Relaxed surfaces of ZnAg2SiTe4 (I-42m)

Miller indices refer to the conventional cell with roughly a = 6.2 Å, c = 12.5 Å. A slab's termination, or an adsorbate's site, needn't be the most stable one. Unless it was free, the lattice is the bulk crystal's, which may come from another functional.

A (001) slab (4 Ag, 2 Si, 8 Te and 2 Zn atoms), relaxed in r2SCAN:
16
Lattice="6.0836 0 0 0 6.0836 0 0 0 27.3495" pbc="T T F"
Ag 0 3.042 8.385
Te 1.884 1.365 8.911
Te 4.2 4.718 8.911
Zn 0 0 10.375
Si 3.042 3.042 10.472
Te 4.599 1.66 11.947
Te 1.484 4.423 11.947
Ag 3.042 0 13.46
Ag 0 3.042 13.889
Te 1.558 1.382 15.402
Te 4.526 4.702 15.402
Si 0 0 16.877
Zn 3.042 3.042 16.975
Te 4.925 1.677 18.439
Te 1.158 4.407 18.439
Ag 3.042 0 18.964

A (001) slab (4 Ag, 2 Si, 8 Te and 2 Zn atoms), relaxed in r2SCAN with the first 8 atoms held:
16
Lattice="6.0836 0 0 0 6.0836 0 0 0 25.6128" pbc="T T F"
Si 0 0 10.437
Zn 3.042 3.042 10.437
Te 4.626 1.457 11.938
Te 1.457 4.626 11.938
Ag 3.042 0 13.675
Ag 0 3.042 13.675
Te 1.585 1.585 15.412
Te 4.499 4.499 15.412
Ag 3.042 0 7.36
Ag 0 3.042 7.36
Te 1.505 1.505 8.859
Te 4.579 4.579 8.859
Zn 0 0 17.014
Si 3.042 3.042 16.953
Te 4.476 1.608 18.438
Te 1.608 4.476 18.438

A (102) slab (10 Ag, 5 Si, 20 Te and 5 Zn atoms), relaxed in r2SCAN:
40
Lattice="6.0836 0 0 0 17.7688 0 0 0 23.5218" pbc="T T F"
Te 4.363 8.947 6.67
Te 4.321 17.703 6.974
Te 4.817 4.737 7.429
Te 4.644 13.714 7.403
Zn 3.397 6.959 7.902
Ag 3.564 11.195 7.892
Ag 3.59 2.355 7.982
Si 3.392 15.728 8.061
Ag 5.55 9.202 9.112
Ag 5.746 0.427 9.322
Te 1.284 6.967 9.521
Te 1.411 15.864 9.51
Te 1.393 2.618 9.601
Si 0.008 4.766 9.588
Te 1.473 11.327 9.663
Zn 6.07 13.493 9.693
Te 4.553 4.83 11.656
Ag 2.975 7.132 11.687
Te 4.439 9.473 11.71
Zn 2.981 2.636 11.761
Si 2.902 11.52 11.761
Te 4.439 13.568 11.811
Ag 2.975 15.908 11.834
Te 4.553 0.442 11.866
Zn 6.07 9.547 13.829
Si 0.008 0.505 13.934
Te 1.393 2.654 13.921
Te 1.473 11.714 13.859
Te 1.411 7.176 14.012
Te 1.284 16.074 14
Ag 5.746 4.844 14.2
Ag 5.55 13.838 14.41
Ag 3.59 2.916 15.54
Si 3.392 7.313 15.461
Ag 3.564 11.845 15.63
Zn 3.397 16.081 15.62
Te 4.817 0.535 16.093
Te 4.644 9.327 16.119
Te 4.321 5.337 16.547
Te 4.363 14.093 16.852

A (103) slab (6 Ag, 3 Si, 12 Te and 3 Zn atoms), relaxed in r2SCAN with the first 10 atoms held:
24
Lattice="6.0836 0 0 -3.0418 11.189 0 0 0 24.4617" pbc="T T F"
Ag 3.042 10.582 10.221
Te 1.457 1.69 10.72
Si 0 3.747 11.101
Te 1.457 5.804 11.482
Ag 0 8.101 11.981
Te 1.585 10.294 12.554
Zn 3.042 1.266 12.861
Te 4.626 3.427 13.168
Ag 3.042 5.62 13.741
Te -1.585 7.918 14.241
Te 1.635 6.704 7.246
Te 1.506 10.746 7.796
Si 0.536 8.578 8.305
Te 4.902 4.108 8.894
Ag 3.59 1.734 9.044
Zn 3.085 5.969 9.364
Te -1.504 8.342 9.672
Si 3.153 10.049 14.571
Te 1.345 1.076 14.931
Ag 0.472 3.838 14.948
Zn 0.605 7.556 15.748
Te 1.865 5.47 16.394
Ag 0.161 11.184 16.376
Te 2.101 9.535 16.821
